Relaxed structures from a DFT study of O at the (11-22)[1-100] symmetric tilt grain boundary in hcp Ru

They can include metastable forms and reference structures, such as a clean host or a free molecule. Learned potentials proposed many of the starting structures, and made any amorphous part.

A periodic cell (ORu175), relaxed in r2SCAN with the first 24 atoms held:
176
Lattice="9.3673 5.0477 0 0 10.0955 0 0 0 25.3809" pbc="T T T"
Ru 0.763 2.331 0
Ru 1.579 4.855 0
Ru 6.263 4.855 0
Ru 0.763 7.378 0
Ru 5.446 7.378 0
Ru 1.579 9.902 0
Ru 6.263 9.902 0
Ru 5.446 12.426 0
Ru 3.11 3.063 1.249
Ru 3.916 5.587 1.249
Ru 8.599 5.587 1.249
Ru 3.11 8.111 1.249
Ru 7.793 8.111 1.249
Ru 3.916 10.635 1.249
Ru 8.599 10.635 1.249
Ru 7.793 13.159 1.249
Ru 3.11 3.063 24.132
Ru 3.916 5.587 24.132
Ru 8.599 5.587 24.132
Ru 3.11 8.111 24.132
Ru 7.793 8.111 24.132
Ru 3.916 10.635 24.132
Ru 8.599 10.635 24.132
Ru 7.793 13.159 24.132
Ru 1.578 1.25 2.324
Ru 0.762 3.773 2.325
Ru 5.447 3.773 2.327
Ru 1.579 6.297 2.324
Ru 6.263 6.298 2.325
Ru 0.762 8.82 2.328
Ru 5.445 8.82 2.327
Ru 6.262 11.345 2.323
Ru 3.118 4.498 3.509
Ru 7.802 4.497 3.507
Ru 3.904 7.021 3.509
Ru 8.591 7.02 3.505
Ru 3.117 9.543 3.51
Ru 7.801 9.544 3.508
Ru 3.906 12.068 3.505
Ru 8.589 12.068 3.509
Ru 1.561 2.69 4.627
Ru 0.781 5.219 4.627
Ru 5.463 5.218 4.627
Ru 1.561 7.742 4.624
Ru 6.24 7.74 4.627
Ru 0.785 10.265 4.63
Ru 5.465 10.265 4.627
Ru 6.246 12.788 4.627
Ru 3.904 3.429 5.79
Ru 3.12 5.945 5.794
Ru 7.802 5.954 5.785
Ru 3.901 8.477 5.783
Ru 8.588 8.479 5.786
Ru 3.122 11.01 5.783
Ru 7.804 11.003 5.79
Ru 8.589 13.527 5.783
Ru 0.772 1.624 6.9
Ru 1.556 4.14 6.916
Ru 6.245 4.137 6.907
Ru 0.78 6.668 6.913
Ru 5.465 6.665 6.917
Ru 1.559 9.198 6.936
Ru 6.247 9.19 6.914
Ru 5.463 11.716 6.909
Ru 3.117 2.351 8.083
Ru 3.896 4.877 8.074
Ru 8.585 4.878 8.067
Ru 3.125 7.407 8.071
Ru 7.807 7.406 8.055
Ru 3.904 9.93 8.063
Ru 8.594 9.918 8.07
Ru 7.802 12.437 8.078
Ru 0.797 3.073 9.228
Ru 5.463 3.084 9.188
Ru 1.568 5.592 9.196
Ru 6.278 5.601 9.199
Ru 0.772 8.121 9.193
Ru 5.452 8.126 9.193
Ru 1.564 10.644 9.155
Ru 6.223 10.652 9.206
Ru 8.557 6.331 10.335
Ru 3.091 3.809 10.371
Ru 3.913 6.305 10.362
Ru 3.112 8.838 10.357
Ru 7.795 8.845 10.373
Ru 8.621 11.348 10.383
Ru 3.937 11.382 10.352
Ru 7.811 13.891 10.373
Ru 0.775 4.485 11.42
Ru 5.46 4.514 11.444
Ru 1.568 7.031 11.438
Ru 6.248 7.041 11.444
Ru 0.75 9.576 11.443
Ru 6.268 12.086 11.44
Ru 5.451 9.559 11.451
O 1.651 1.212 11.919
Ru 3.971 2.732 12.716
Ru 3.111 5.221 12.678
Ru 7.79 5.245 12.678
Ru 3.928 7.763 12.692
Ru 8.565 7.778 12.718
Ru 3.144 10.264 12.698
Ru 7.78 10.296 12.7
Ru 8.607 12.807 12.691
Ru 1.569 1.964 13.804
Ru 0.764 4.502 13.925
Ru 5.465 4.51 13.94
Ru 1.583 7.022 13.934
Ru 6.263 7.04 13.943
Ru 5.473 9.552 13.95
Ru 6.264 12.083 13.946
Ru 0.75 9.545 13.968
Ru 3.099 3.777 14.996
Ru 3.925 6.313 15.014
Ru 8.589 6.322 15.014
Ru 3.117 8.837 15.014
Ru 7.799 8.849 15.029
Ru 3.939 11.371 15.02
Ru 8.611 11.371 15.015
Ru 7.791 13.891 15.015
Ru 0.787 3.063 16.16
Ru 5.462 3.077 16.198
Ru 1.568 5.592 16.187
Ru 6.258 5.598 16.193
Ru 0.788 8.123 16.192
Ru 5.459 8.121 16.195
Ru 6.251 10.649 16.198
Ru 1.575 10.663 16.171
Ru 3.127 2.354 17.305
Ru 3.902 4.877 17.308
Ru 8.591 4.881 17.313
Ru 3.124 7.402 17.308
Ru 7.812 7.402 17.314
Ru 3.903 9.928 17.315
Ru 8.597 9.922 17.314
Ru 7.81 12.449 17.311
Ru 0.785 1.619 18.463
Ru 1.562 4.138 18.464
Ru 6.251 4.141 18.474
Ru 0.784 6.665 18.471
Ru 5.466 6.664 18.472
Ru 1.567 9.192 18.466
Ru 6.25 9.187 18.473
Ru 5.465 11.713 18.474
Ru 3.907 3.428 19.593
Ru 3.124 5.95 19.593
Ru 7.809 5.953 19.595
Ru 3.907 8.476 19.594
Ru 8.593 8.477 19.595
Ru 3.123 11.001 19.593
Ru 7.808 11.001 19.595
Ru 8.592 13.526 19.593
Ru 1.563 2.691 20.754
Ru 0.783 5.215 20.754
Ru 5.466 5.215 20.756
Ru 1.564 7.738 20.756
Ru 6.247 7.738 20.757
Ru 0.784 10.263 20.753
Ru 5.466 10.263 20.756
Ru 6.248 12.786 20.757
Ru 3.12 4.496 21.872
Ru 7.805 4.496 21.873
Ru 3.908 7.019 21.874
Ru 8.594 7.02 21.875
Ru 3.12 9.544 21.873
Ru 7.804 9.544 21.873
Ru 3.909 12.068 21.874
Ru 8.594 12.066 21.874
Ru 1.58 1.251 23.055
Ru 0.764 3.772 23.054
Ru 5.447 3.773 23.055
Ru 1.58 6.298 23.055
Ru 6.265 6.298 23.056
Ru 0.763 8.821 23.054
Ru 5.447 8.82 23.055
Ru 6.264 11.346 23.056

A periodic cell (ORu176), relaxed in r2SCAN with the first 24 atoms held:
177
Lattice="9.3673 5.0477 0 0 10.0955 0 0 0 25.3809" pbc="T T T"
Ru 0.763 2.331 0
Ru 1.579 4.855 0
Ru 6.263 4.855 0
Ru 0.763 7.378 0
Ru 5.446 7.378 0
Ru 1.579 9.902 0
Ru 6.263 9.902 0
Ru 5.446 12.426 0
Ru 3.11 3.063 1.249
Ru 3.916 5.587 1.249
Ru 8.599 5.587 1.249
Ru 3.11 8.111 1.249
Ru 7.793 8.111 1.249
Ru 3.916 10.635 1.249
Ru 8.599 10.635 1.249
Ru 7.793 13.159 1.249
Ru 3.11 3.063 24.132
Ru 3.916 5.587 24.132
Ru 8.599 5.587 24.132
Ru 3.11 8.111 24.132
Ru 7.793 8.111 24.132
Ru 3.916 10.635 24.132
Ru 8.599 10.635 24.132
Ru 7.793 13.159 24.132
Ru 1.579 1.248 2.318
Ru 0.762 3.771 2.32
Ru 5.445 3.769 2.32
Ru 1.579 6.296 2.317
Ru 6.262 6.295 2.317
Ru 0.762 8.818 2.319
Ru 5.444 8.818 2.319
Ru 6.262 11.344 2.317
Ru 3.116 4.494 3.499
Ru 7.801 4.493 3.499
Ru 3.904 7.015 3.498
Ru 8.591 7.016 3.494
Ru 3.117 9.541 3.499
Ru 7.8 9.541 3.497
Ru 3.906 12.065 3.498
Ru 8.589 12.064 3.497
Ru 1.56 2.689 4.612
Ru 0.779 5.215 4.613
Ru 5.463 5.213 4.614
Ru 1.558 7.736 4.614
Ru 6.242 7.735 4.611
Ru 0.78 10.261 4.613
Ru 5.462 10.26 4.613
Ru 6.242 12.784 4.614
Ru 3.904 3.426 5.771
Ru 7.802 5.949 5.761
Ru 3.118 5.951 5.772
Ru 3.901 8.472 5.771
Ru 8.587 8.473 5.768
Ru 3.12 10.999 5.771
Ru 7.801 10.996 5.769
Ru 8.586 13.52 5.77
Ru 0.776 1.617 6.886
Ru 1.56 4.139 6.893
Ru 6.245 4.131 6.894
Ru 0.777 6.663 6.897
Ru 5.458 6.657 6.891
Ru 1.558 9.185 6.891
Ru 6.241 9.181 6.882
Ru 5.46 11.707 6.893
Ru 3.123 2.354 8.045
Ru 8.581 4.862 8.043
Ru 7.802 7.386 8.031
Ru 3.897 9.918 8.046
Ru 8.586 9.921 8.033
Ru 3.895 4.879 8.051
Ru 3.114 7.396 8.054
Ru 7.809 12.438 8.059
Ru 0.769 3.071 9.164
Ru 5.454 3.076 9.169
Ru 1.555 5.595 9.18
Ru 6.244 5.596 9.169
Ru 0.77 8.118 9.178
Ru 5.455 8.114 9.154
Ru 1.565 10.649 9.15
Ru 6.239 10.644 9.162
Ru 8.608 6.3 10.327
Ru 3.085 8.842 10.343
Ru 7.816 8.803 10.263
Ru 3.91 11.374 10.333
Ru 7.785 13.89 10.325
Ru 3.102 3.797 10.353
Ru 3.916 6.325 10.358
Ru 8.581 11.341 10.383
Ru 1.586 1.982 11.429
Ru 0.775 4.498 11.448
Ru 5.441 4.518 11.436
Ru 1.562 7.029 11.438
Ru 6.257 7.028 11.43
Ru 5.383 9.542 11.403
Ru 0.822 9.589 11.411
Ru 6.221 12.084 11.376
Ru 7.616 9.846 12.534
Ru 8.608 12.98 12.558
Ru 3.915 2.713 12.688
Ru 3.1 5.242 12.682
Ru 7.776 5.254 12.685
Ru 8.668 7.644 12.68
Ru 3.919 7.752 12.688
Ru 3.115 10.279 12.676
O 7.958 11.433 13.497
Ru 0.798 4.479 13.944
Ru 5.438 4.53 13.946
Ru 6.254 7.039 13.94
Ru 0.782 9.568 13.941
Ru 6.166 12.132 13.944
Ru 1.601 1.982 13.95
Ru 1.587 7.042 13.955
Ru 5.421 9.544 13.95
Ru 3.102 3.812 15.028
Ru 3.915 6.336 15.018
Ru 8.61 6.308 15.019
Ru 7.808 8.812 15.028
Ru 3.1 8.863 15.025
Ru 3.927 11.378 15.033
Ru 7.793 13.918 15.034
Ru 8.707 11.377 15.244
Ru 0.778 3.077 16.206
Ru 5.461 3.082 16.206
Ru 1.589 5.601 16.213
Ru 6.253 5.601 16.203
Ru 0.812 8.147 16.231
Ru 5.465 8.129 16.206
Ru 1.566 10.66 16.21
Ru 6.252 10.659 16.208
Ru 3.13 2.361 17.329
Ru 3.92 4.881 17.333
Ru 8.592 4.878 17.333
Ru 3.134 7.413 17.332
Ru 7.814 7.411 17.332
Ru 3.908 9.934 17.326
Ru 8.583 9.921 17.345
Ru 7.804 12.458 17.367
Ru 0.784 1.621 18.491
Ru 1.572 4.142 18.488
Ru 6.247 4.162 18.496
Ru 0.786 6.677 18.498
Ru 5.47 6.674 18.485
Ru 1.572 9.198 18.495
Ru 6.253 9.192 18.483
Ru 5.466 11.725 18.487
Ru 3.91 3.436 19.609
Ru 3.127 5.958 19.607
Ru 7.809 5.957 19.61
Ru 3.911 8.482 19.609
Ru 8.594 8.473 19.621
Ru 3.126 11.007 19.608
Ru 7.81 11.004 19.619
Ru 8.594 13.533 19.618
Ru 1.567 2.696 20.77
Ru 0.785 5.215 20.767
Ru 5.467 5.221 20.77
Ru 1.567 7.743 20.771
Ru 6.249 7.743 20.768
Ru 0.785 10.271 20.771
Ru 5.468 10.266 20.765
Ru 6.249 12.79 20.769
Ru 3.122 4.499 21.881
Ru 7.805 4.499 21.884
Ru 3.91 7.022 21.882
Ru 8.593 7.022 21.885
Ru 3.122 9.547 21.882
Ru 7.805 9.545 21.884
Ru 3.912 12.069 21.883
Ru 8.595 12.069 21.886
Ru 1.581 1.252 23.066
Ru 0.763 3.773 23.062
Ru 5.447 3.774 23.061
Ru 1.581 6.298 23.061
Ru 6.264 6.299 23.064
Ru 0.763 8.821 23.063
Ru 5.447 8.822 23.061
Ru 6.264 11.348 23.062

A periodic cell (ORu176), relaxed in r2SCAN with the first 24 atoms held:
177
Lattice="9.3673 5.0477 0 0 10.0955 0 0 0 25.3809" pbc="T T T"
Ru 0.763 2.331 0
Ru 1.579 4.855 0
Ru 6.263 4.855 0
Ru 0.763 7.378 0
Ru 5.446 7.378 0
Ru 1.579 9.902 0
Ru 6.263 9.902 0
Ru 5.446 12.426 0
Ru 3.11 3.063 1.249
Ru 3.916 5.587 1.249
Ru 8.599 5.587 1.249
Ru 3.11 8.111 1.249
Ru 7.793 8.111 1.249
Ru 3.916 10.635 1.249
Ru 8.599 10.635 1.249
Ru 7.793 13.159 1.249
Ru 3.11 3.063 24.132
Ru 3.916 5.587 24.132
Ru 8.599 5.587 24.132
Ru 3.11 8.111 24.132
Ru 7.793 8.111 24.132
Ru 3.916 10.635 24.132
Ru 8.599 10.635 24.132
Ru 7.793 13.159 24.132
Ru 1.578 1.25 2.316
Ru 0.76 3.772 2.318
Ru 5.444 3.773 2.321
Ru 1.579 6.296 2.313
Ru 6.261 6.299 2.317
Ru 0.762 8.821 2.319
Ru 5.445 8.822 2.32
Ru 6.26 11.347 2.317
Ru 3.115 4.499 3.498
Ru 7.797 4.5 3.498
Ru 3.905 7.023 3.495
Ru 8.587 7.019 3.5
Ru 3.115 9.547 3.499
Ru 7.797 9.547 3.497
Ru 3.904 12.068 3.499
Ru 8.586 12.073 3.497
Ru 1.555 2.693 4.608
Ru 0.778 5.222 4.606
Ru 5.463 5.221 4.614
Ru 1.557 7.743 4.611
Ru 6.24 7.743 4.615
Ru 0.778 10.26 4.606
Ru 5.462 10.268 4.615
Ru 6.241 12.79 4.614
Ru 3.9 3.439 5.77
Ru 3.117 5.97 5.763
Ru 7.798 5.955 5.773
Ru 3.9 8.484 5.774
Ru 8.58 8.485 5.765
Ru 3.115 11.006 5.775
Ru 7.795 11.009 5.77
Ru 8.586 13.53 5.762
Ru 0.78 1.618 6.889
Ru 1.565 4.15 6.861
Ru 6.24 4.145 6.893
Ru 0.771 6.662 6.884
Ru 5.455 6.67 6.887
Ru 1.556 9.2 6.89
Ru 6.235 9.195 6.892
Ru 5.456 11.717 6.9
Ru 3.912 4.888 8.036
Ru 8.558 9.945 8.041
Ru 7.803 12.466 8.04
Ru 3.118 2.352 8.059
Ru 8.579 4.883 8.062
Ru 3.127 7.411 8.059
Ru 7.787 7.411 8.06
Ru 3.894 9.931 8.059
Ru 0.693 3.084 9.015
Ru 5.444 3.071 9.173
Ru 1.564 5.62 9.157
Ru 6.248 5.605 9.17
Ru 0.772 8.103 9.154
Ru 5.458 8.129 9.176
Ru 1.55 10.611 9.162
Ru 6.237 10.661 9.186
Ru 3.271 3.886 10.308
Ru 8.586 6.294 10.351
Ru 3.944 6.351 10.371
Ru 3.112 8.85 10.351
Ru 7.789 8.854 10.359
Ru 3.898 11.358 10.391
Ru 8.573 11.386 10.353
Ru 7.769 13.885 10.363
O 1.537 3.186 10.744
Ru 1.607 7.031 11.442
Ru 6.274 7.034 11.443
Ru 0.714 9.421 11.413
Ru 5.44 9.548 11.446
Ru 6.231 12.075 11.446
Ru 5.468 4.512 11.456
Ru 0.66 4.686 11.545
Ru 1.443 1.594 11.745
Ru 3.946 2.684 12.717
Ru 3.127 5.222 12.72
Ru 7.807 5.226 12.705
Ru 3.954 7.732 12.7
Ru 8.592 7.75 12.739
Ru 7.753 10.275 12.694
Ru 8.599 12.781 12.72
Ru 3.177 10.199 12.759
Ru 5.469 4.503 13.95
Ru 0.783 4.512 13.991
Ru 1.585 7.022 13.955
Ru 6.29 7.025 13.953
Ru 0.781 9.54 13.951
Ru 5.462 9.542 13.971
Ru 6.264 12.068 13.957
Ru 1.612 1.985 14.079
Ru 3.134 3.805 15.047
Ru 3.934 6.314 15.031
Ru 8.619 6.303 15.042
Ru 3.115 8.826 15.04
Ru 7.807 8.834 15.049
Ru 8.614 11.368 15.038
Ru 7.799 13.88 15.026
Ru 3.941 11.366 15.056
Ru 0.777 3.077 16.246
Ru 5.473 3.071 16.215
Ru 1.58 5.596 16.226
Ru 6.26 5.59 16.213
Ru 0.788 8.114 16.212
Ru 5.47 8.111 16.213
Ru 1.57 10.629 16.227
Ru 6.263 10.634 16.218
Ru 3.134 2.349 17.338
Ru 3.915 4.873 17.334
Ru 8.596 4.87 17.333
Ru 3.135 7.395 17.335
Ru 7.813 7.398 17.332
Ru 3.914 9.917 17.337
Ru 8.593 9.928 17.342
Ru 7.816 12.448 17.33
Ru 0.787 1.612 18.5
Ru 1.573 4.136 18.498
Ru 6.255 4.135 18.491
Ru 0.786 6.659 18.494
Ru 5.471 6.659 18.492
Ru 1.571 9.179 18.496
Ru 6.252 9.183 18.491
Ru 5.471 11.707 18.49
Ru 3.914 3.425 19.613
Ru 7.811 5.948 19.611
Ru 3.128 5.952 19.612
Ru 3.913 8.472 19.614
Ru 8.595 8.473 19.614
Ru 3.128 10.995 19.61
Ru 7.81 10.997 19.611
Ru 8.596 13.52 19.612
Ru 1.568 2.687 20.772
Ru 0.786 5.212 20.771
Ru 5.469 5.213 20.768
Ru 1.567 7.735 20.773
Ru 6.251 7.735 20.77
Ru 0.784 10.259 20.77
Ru 5.469 10.26 20.769
Ru 6.25 12.783 20.77
Ru 3.122 4.494 21.883
Ru 7.805 4.494 21.883
Ru 3.912 7.017 21.886
Ru 8.595 7.017 21.885
Ru 3.122 9.541 21.884
Ru 7.806 9.542 21.883
Ru 3.911 12.065 21.884
Ru 8.595 12.066 21.885
Ru 1.582 1.248 23.063
Ru 0.763 3.771 23.062
Ru 5.447 3.771 23.062
Ru 1.582 6.295 23.064
Ru 6.265 6.296 23.063
Ru 0.763 8.819 23.064
Ru 5.448 8.819 23.062
Ru 6.266 11.344 23.063

A periodic cell (ORu176), relaxed in r2SCAN with the first 24 atoms held:
177
Lattice="9.3673 5.0477 0 0 10.0955 0 0 0 25.3809" pbc="T T T"
Ru 0.763 2.331 0
Ru 1.579 4.855 0
Ru 6.263 4.855 0
Ru 0.763 7.378 0
Ru 5.446 7.378 0
Ru 1.579 9.902 0
Ru 6.263 9.902 0
Ru 5.446 12.426 0
Ru 3.11 3.063 1.249
Ru 3.916 5.587 1.249
Ru 8.599 5.587 1.249
Ru 3.11 8.111 1.249
Ru 7.793 8.111 1.249
Ru 3.916 10.635 1.249
Ru 8.599 10.635 1.249
Ru 7.793 13.159 1.249
Ru 3.11 3.063 24.132
Ru 3.916 5.587 24.132
Ru 8.599 5.587 24.132
Ru 3.11 8.111 24.132
Ru 7.793 8.111 24.132
Ru 3.916 10.635 24.132
Ru 8.599 10.635 24.132
Ru 7.793 13.159 24.132
Ru 1.579 1.249 2.322
Ru 0.762 3.776 2.318
Ru 5.448 3.772 2.323
Ru 1.577 6.309 2.313
Ru 6.264 6.3 2.317
Ru 0.763 8.823 2.321
Ru 5.446 8.822 2.317
Ru 6.265 11.342 2.321
Ru 3.11 4.497 3.484
Ru 7.804 4.499 3.501
Ru 3.912 7.015 3.49
Ru 8.59 7.021 3.499
Ru 3.119 9.549 3.5
Ru 7.803 9.546 3.502
Ru 3.905 12.066 3.496
Ru 8.592 12.069 3.497
Ru 1.556 2.697 4.61
Ru 0.775 5.225 4.604
Ru 5.482 5.23 4.612
Ru 1.561 7.743 4.619
Ru 6.245 7.747 4.609
Ru 0.784 10.267 4.623
Ru 5.465 10.268 4.624
Ru 6.251 12.79 4.619
Ru 3.939 3.464 5.695
Ru 3.121 5.965 5.771
Ru 7.807 5.959 5.78
Ru 3.898 8.475 5.772
Ru 8.597 8.476 5.77
Ru 3.127 11.021 5.767
Ru 7.802 10.999 5.783
Ru 8.586 13.529 5.782
Ru 0.777 1.634 6.898
Ru 6.245 4.138 6.899
Ru 1.498 4.201 6.865
Ru 0.772 6.671 6.914
Ru 5.481 6.661 6.902
Ru 1.561 9.19 6.905
Ru 6.26 9.185 6.914
Ru 5.464 11.722 6.891
Ru 3.125 2.647 7.875
Ru 3.996 9.733 8.009
Ru 8.579 4.859 8.054
Ru 3.941 4.952 8.075
Ru 3.108 7.372 8.071
Ru 7.824 7.391 8.072
Ru 8.584 9.92 8.074
Ru 7.793 12.435 8.074
O 3.159 11.183 8.933
Ru 0.779 3.075 9.178
Ru 5.463 3.079 9.194
Ru 1.566 5.575 9.194
Ru 6.261 5.574 9.189
Ru 0.755 8.073 9.195
Ru 5.498 8.078 9.21
Ru 6.246 10.625 9.206
Ru 1.395 10.526 9.261
Ru 3.117 3.796 10.38
Ru 3.926 6.307 10.374
Ru 8.616 6.309 10.403
Ru 3.112 8.796 10.414
Ru 7.797 8.812 10.385
Ru 8.604 11.345 10.389
Ru 7.791 13.87 10.387
Ru 4.03 11.332 10.632
Ru 5.452 4.485 11.45
Ru 1.581 1.954 11.465
Ru 0.777 4.48 11.456
Ru 1.574 7.002 11.461
Ru 6.255 6.982 11.469
Ru 0.763 9.507 11.495
Ru 5.517 9.488 11.499
Ru 6.297 12.06 11.46
Ru 3.925 2.715 12.742
Ru 3.112 5.216 12.716
Ru 7.792 5.216 12.722
Ru 3.928 7.744 12.726
Ru 8.611 7.739 12.711
Ru 7.805 10.263 12.723
Ru 8.613 12.789 12.732
Ru 3.096 10.266 12.771
Ru 1.575 1.97 13.972
Ru 0.773 4.489 13.957
Ru 5.458 4.493 13.961
Ru 1.582 7.016 13.959
Ru 6.263 7.019 13.967
Ru 0.763 9.544 13.98
Ru 5.45 9.541 13.977
Ru 6.267 12.063 13.964
Ru 3.926 6.302 15.039
Ru 8.606 6.311 15.041
Ru 3.107 8.825 15.047
Ru 7.793 8.831 15.039
Ru 8.61 11.355 15.038
Ru 7.788 13.877 15.04
Ru 3.101 3.792 15.053
Ru 3.923 11.359 15.054
Ru 0.776 3.068 16.219
Ru 5.463 3.066 16.217
Ru 1.565 5.587 16.216
Ru 6.251 5.588 16.216
Ru 0.779 8.11 16.216
Ru 5.462 8.111 16.217
Ru 1.568 10.638 16.223
Ru 6.253 10.637 16.219
Ru 3.124 2.344 17.336
Ru 3.906 4.866 17.335
Ru 8.588 4.869 17.334
Ru 3.123 7.391 17.335
Ru 7.807 7.393 17.334
Ru 3.906 9.916 17.336
Ru 8.589 9.916 17.334
Ru 7.808 12.443 17.334
Ru 0.78 1.609 18.491
Ru 1.564 4.134 18.492
Ru 6.247 4.133 18.492
Ru 0.78 6.657 18.492
Ru 5.464 6.657 18.491
Ru 1.563 9.18 18.492
Ru 6.248 9.181 18.492
Ru 5.464 11.705 18.491
Ru 3.906 3.423 19.612
Ru 3.123 5.946 19.61
Ru 7.806 5.947 19.61
Ru 3.907 8.47 19.612
Ru 8.591 8.471 19.611
Ru 3.123 10.994 19.612
Ru 7.806 10.995 19.61
Ru 8.591 13.518 19.61
Ru 1.563 2.686 20.77
Ru 0.781 5.21 20.769
Ru 5.465 5.211 20.769
Ru 1.563 7.734 20.771
Ru 6.247 7.733 20.77
Ru 0.781 10.258 20.768
Ru 5.465 10.257 20.769
Ru 6.246 12.781 20.77
Ru 3.119 4.493 21.884
Ru 7.803 4.493 21.882
Ru 3.908 7.015 21.883
Ru 8.593 7.016 21.884
Ru 3.119 9.539 21.883
Ru 7.803 9.541 21.883
Ru 3.909 12.063 21.884
Ru 8.592 12.064 21.884
Ru 1.58 1.248 23.063
Ru 0.762 3.77 23.062
Ru 5.446 3.77 23.063
Ru 1.581 6.295 23.062
Ru 6.264 6.295 23.063
Ru 0.762 8.818 23.062
Ru 5.445 8.818 23.061
Ru 6.264 11.342 23.062

A periodic cell (ORu176), relaxed in r2SCAN with the first 24 atoms held:
177
Lattice="9.3673 5.0477 0 0 10.0955 0 0 0 25.3809" pbc="T T T"
Ru 0.763 2.331 0
Ru 1.579 4.855 0
Ru 6.263 4.855 0
Ru 0.763 7.378 0
Ru 5.446 7.378 0
Ru 1.579 9.902 0
Ru 6.263 9.902 0
Ru 5.446 12.426 0
Ru 3.11 3.063 1.249
Ru 3.916 5.587 1.249
Ru 8.599 5.587 1.249
Ru 3.11 8.111 1.249
Ru 7.793 8.111 1.249
Ru 3.916 10.635 1.249
Ru 8.599 10.635 1.249
Ru 7.793 13.159 1.249
Ru 3.11 3.063 24.132
Ru 3.916 5.587 24.132
Ru 8.599 5.587 24.132
Ru 3.11 8.111 24.132
Ru 7.793 8.111 24.132
Ru 3.916 10.635 24.132
Ru 8.599 10.635 24.132
Ru 7.793 13.159 24.132
Ru 1.583 1.249 2.316
Ru 0.766 3.773 2.319
Ru 5.45 3.772 2.319
Ru 1.584 6.296 2.316
Ru 6.265 6.297 2.315
Ru 0.766 8.82 2.319
Ru 5.449 8.819 2.32
Ru 6.266 11.345 2.318
Ru 3.126 4.496 3.5
Ru 7.809 4.497 3.498
Ru 3.914 7.018 3.497
Ru 8.597 7.021 3.496
Ru 3.127 9.545 3.499
Ru 7.808 9.545 3.496
Ru 3.915 12.069 3.496
Ru 8.598 12.066 3.495
Ru 1.57 2.694 4.611
Ru 0.791 5.216 4.612
Ru 5.475 5.219 4.614
Ru 1.571 7.739 4.611
Ru 6.255 7.743 4.612
Ru 0.793 10.267 4.613
Ru 5.475 10.267 4.616
Ru 6.253 12.789 4.613
Ru 3.918 3.434 5.771
Ru 3.138 5.956 5.772
Ru 7.818 5.957 5.769
Ru 3.922 8.48 5.771
Ru 8.602 8.474 5.761
Ru 3.135 11.008 5.768
Ru 7.821 11.003 5.769
Ru 8.605 13.529 5.765
Ru 0.795 1.619 6.894
Ru 1.576 4.144 6.894
Ru 6.261 4.146 6.89
Ru 0.797 6.669 6.889
Ru 5.484 6.668 6.893
Ru 1.585 9.192 6.883
Ru 6.261 9.19 6.89
Ru 5.475 11.719 6.897
Ru 8.598 4.886 8.043
Ru 3.146 7.405 8.049
Ru 7.825 7.408 8.05
Ru 3.917 9.933 8.039
Ru 7.816 12.46 8.016
Ru 3.145 2.366 8.052
Ru 3.928 4.882 8.053
Ru 8.601 9.929 8.055
Ru 0.849 8.152 9.104
Ru 0.798 3.08 9.183
Ru 5.493 3.087 9.186
Ru 1.601 5.586 9.156
Ru 6.278 5.604 9.168
Ru 5.487 8.124 9.171
Ru 1.606 10.674 9.157
Ru 6.276 10.65 9.175
Ru 3.171 8.872 10.328
Ru 8.534 11.268 10.252
Ru 3.942 11.38 10.347
Ru 7.751 13.93 10.33
Ru 3.122 3.797 10.36
Ru 3.955 6.32 10.359
Ru 8.618 6.334 10.358
Ru 7.805 8.827 10.368
O 9.294 12.812 11.308
Ru 1.593 2.006 11.449
Ru 5.482 4.508 11.445
Ru 1.776 7.029 11.444
Ru 6.273 7.031 11.439
Ru 0.864 9.63 11.39
Ru 5.462 9.559 11.446
Ru 0.785 4.513 11.451
Ru 6.243 12.062 11.456
Ru 3.935 2.714 12.699
Ru 3.116 5.23 12.715
Ru 7.79 5.255 12.71
Ru 3.937 7.751 12.681
Ru 8.604 7.758 12.696
Ru 3.109 10.284 12.686
Ru 7.755 10.26 12.712
Ru 8.418 12.776 13.02
Ru 1.561 1.984 13.946
Ru 0.753 4.501 13.943
Ru 6.248 7.022 13.947
Ru 5.43 4.512 13.955
Ru 1.544 7.024 13.96
Ru 0.759 9.561 13.954
Ru 5.436 9.557 13.958
Ru 6.226 12.069 13.996
Ru 3.093 3.788 15.027
Ru 3.907 6.318 15.032
Ru 8.593 6.32 15.036
Ru 3.09 8.84 15.024
Ru 7.777 8.832 15.032
Ru 3.879 11.349 15.039
Ru 8.587 11.337 15.068
Ru 7.755 13.923 15.11
Ru 0.759 3.067 16.211
Ru 5.428 3.072 16.225
Ru 1.545 5.595 16.21
Ru 6.218 5.607 16.22
Ru 0.763 8.132 16.218
Ru 5.442 8.124 16.206
Ru 1.551 10.638 16.204
Ru 6.228 10.636 16.224
Ru 3.103 2.354 17.334
Ru 3.886 4.88 17.33
Ru 8.579 4.876 17.348
Ru 3.107 7.401 17.326
Ru 7.79 7.395 17.332
Ru 3.886 9.923 17.329
Ru 7.788 12.448 17.348
Ru 8.57 9.915 17.351
Ru 0.767 1.622 18.491
Ru 1.55 4.14 18.49
Ru 6.231 4.142 18.494
Ru 0.764 6.661 18.487
Ru 5.447 6.664 18.491
Ru 1.551 9.187 18.49
Ru 6.231 9.184 18.492
Ru 5.447 11.709 18.492
Ru 3.895 3.428 19.611
Ru 3.11 5.951 19.607
Ru 7.792 5.953 19.613
Ru 3.893 8.474 19.609
Ru 8.578 8.473 19.613
Ru 3.11 11 19.609
Ru 7.792 10.995 19.615
Ru 8.578 13.524 19.614
Ru 1.554 2.69 20.77
Ru 0.773 5.214 20.769
Ru 5.455 5.214 20.769
Ru 1.554 7.737 20.767
Ru 6.237 7.74 20.772
Ru 0.772 10.262 20.768
Ru 5.455 10.261 20.77
Ru 6.237 12.785 20.769
Ru 3.112 4.495 21.882
Ru 7.796 4.496 21.884
Ru 3.901 7.019 21.883
Ru 8.585 7.019 21.885
Ru 3.112 9.543 21.882
Ru 7.796 9.543 21.886
Ru 3.902 12.066 21.882
Ru 8.587 12.064 21.884
Ru 1.576 1.25 23.063
Ru 0.759 3.771 23.062
Ru 5.442 3.771 23.061
Ru 1.577 6.298 23.063
Ru 6.26 6.297 23.064
Ru 0.759 8.82 23.061
Ru 5.442 8.82 23.062
Ru 6.261 11.345 23.064
